Relaxed crystal structures

TaAs2 (C2/m), relaxed in r2SCAN:
{"group": "C2/m", "cell": {"a": 9.365, "b": 3.417, "c": 7.799, "beta": 119.77}, "sites": [["Ta", "4i", 0.1574, 0, 0.1962], ["As", "4i", 0.1398, 0, 0.5279], ["As", "4i", 0.4054, 0, 0.1057]]}

Co2As3S3 (R3), relaxed in r2SCAN:
{"group": "R3", "cell": {"a": 11.403, "c": 7.053}, "sites": [["Co", "3a", 0, 0, 0.5], ["Co", "9b", 0.3394, 0.169, 0.1469], ["As", "9b", 0.1612, 0.9832, 0.3045], ["As", "9b", 0.9309, 0.2053, 0.845], ["S", "9b", 0.0505, 0.8239, 0.0865], ["S", "9b", 0.8411, 0.0141, 0.6648]]}

Co2IrAs3S3 (P21), relaxed in r2SCAN:
{"group": "P2_1", "cell": {"a": 8.711, "b": 5.651, "c": 5.714, "beta": 103.65}, "sites": [["Ir", "2a", 0.0007, 0, 0.7457], ["Co", "2a", 0.3374, -0.0001, 0.374], ["Co", "2a", 0.3306, 0.4962, 0.8563], ["As", "2a", 0.0839, 0.8888, 0.1661], ["As", "2a", 0.408, 0.8719, 0.0244], ["As", "2a", 0.2632, 0.3782, 0.2197], ["S", "2a", 0.0808, 0.6105, 0.6662], ["S", "2a", 0.4075, 0.6231, 0.5199], ["S", "2a", 0.2665, 0.1195, 0.7229]]}

Ta4Co5As5 (I-4), relaxed in r2SCAN:
{"group": "I-4", "cell": {"a": 8.854, "c": 5.656}, "sites": [["Ta", "8g", 0.2003, 0.4021, -0.0017], ["Co", "2c", 0, 0.5, 0.25], ["Co", "8g", 0.2094, 0.8938, 0.2624], ["As", "2b", 0, 0, 0.5], ["As", "8g", 0.2124, 0.4054, 0.4988]]}
